Relaxed surfaces of Ti2AlC (P63/mmc)

Miller indices refer to the conventional cell with roughly a = 3.1 Å, c = 13.7 Å. A slab's termination, or an adsorbate's site, needn't be the most stable one. Unless it was free, the lattice is the bulk crystal's, which may come from another functional.

A (0001) slab with C added as an adsorbate (Al6C7Ti12), relaxed in RPBE with the first 15 atoms held:
25
Lattice="0 5.3453 0 -4.6292 2.6727 0 0 0 26.2336" pbc="T T F"
Al -1.543 0.891 6.137
Al -3.086 3.564 6.137
Al 0 3.564 6.137
Ti -3.086 1.782 8.396
Ti 0 1.782 8.396
Ti -1.543 4.454 8.396
C 0 0 9.561
C -1.543 2.673 9.561
C -3.086 5.345 9.561
Ti -1.543 0.891 10.711
Ti -3.086 3.564 10.711
Ti 0 3.564 10.711
Al -3.086 1.782 13.023
Al 0 1.782 13.023
Al -1.543 4.454 13.023
Ti -1.547 0.893 15.242
Ti -3.09 3.566 15.347
Ti -0.004 3.566 15.347
C -0.01 0.006 16.475
C -1.547 2.667 16.475
C -3.083 5.352 16.475
Ti -2.987 1.724 17.663
Ti -0.107 1.724 17.664
Ti -1.546 4.576 17.664
C -1.548 0.894 18.794

A (0001) slab with C added as an adsorbate (Al6C7Ti12), relaxed in RPBE with the first 15 atoms held:
25
Lattice="0 5.3453 0 -4.6292 2.6727 0 0 0 26.2336" pbc="T T F"
Al -1.543 0.891 6.137
Al -3.086 3.564 6.137
Al 0 3.564 6.137
Ti -3.086 1.782 8.396
Ti 0 1.782 8.396
Ti -1.543 4.454 8.396
C 0 0 9.561
C -1.543 2.673 9.561
C -3.086 5.345 9.561
Ti -1.543 0.891 10.711
Ti -3.086 3.564 10.711
Ti 0 3.564 10.711
Al -3.086 1.782 13.023
Al 0 1.782 13.023
Al -1.543 4.454 13.023
Ti -1.564 0.903 15.324
Ti 0 3.539 15.324
Ti -3.065 3.576 15.324
C 0 0 16.311
C -1.543 2.673 16.549
C -3.086 5.345 16.549
Ti 0 1.689 17.63
Ti -3.166 1.828 17.63
Ti -1.463 4.501 17.63
C 0 0 18.769

A (0001) slab with O added as an adsorbate (Al6C6OTi12), relaxed in RPBE with the first 15 atoms held:
25
Lattice="0 5.3453 0 -4.6292 2.6727 0 0 0 26.2336" pbc="T T F"
Al -1.543 0.891 6.137
Al -3.086 3.564 6.137
Al 0 3.564 6.137
Ti -3.086 1.782 8.396
Ti 0 1.782 8.396
Ti -1.543 4.454 8.396
C 0 0 9.561
C -1.543 2.673 9.561
C -3.086 5.345 9.561
Ti -1.543 0.891 10.711
Ti -3.086 3.564 10.711
Ti 0 3.564 10.711
Al -3.086 1.782 13.023
Al 0 1.782 13.023
Al -1.543 4.454 13.023
Ti -1.542 0.89 15.258
Ti -3.085 3.563 15.328
Ti -4.628 6.235 15.328
C -4.629 2.672 16.484
C -1.541 2.671 16.484
C -3.084 5.345 16.484
Ti -2.969 1.714 17.659
Ti -0.114 1.714 17.659
Ti -1.541 4.587 17.659
O -1.541 0.89 18.784

A (0001) slab with O added as an adsorbate (Al6C6OTi12), relaxed in RPBE with the first 15 atoms held:
25
Lattice="0 5.3453 0 -4.6292 2.6727 0 0 0 26.2336" pbc="T T F"
Al -1.543 0.891 6.137
Al -3.086 3.564 6.137
Al 0 3.564 6.137
Ti -3.086 1.782 8.396
Ti 0 1.782 8.396
Ti -1.543 4.454 8.396
C 0 0 9.561
C -1.543 2.673 9.561
C -3.086 5.345 9.561
Ti -1.543 0.891 10.711
Ti -3.086 3.564 10.711
Ti 0 3.564 10.711
Al -3.086 1.782 13.023
Al 0 1.782 13.023
Al -1.543 4.454 13.023
Ti -1.593 0.92 15.333
Ti 0 3.506 15.333
Ti -3.036 3.593 15.333
C 0 0 16.298
C -1.543 2.673 16.576
C -3.086 5.345 16.576
Ti 0 1.649 17.638
Ti -3.201 1.848 17.638
Ti -1.428 4.521 17.638
O 0 0 18.813
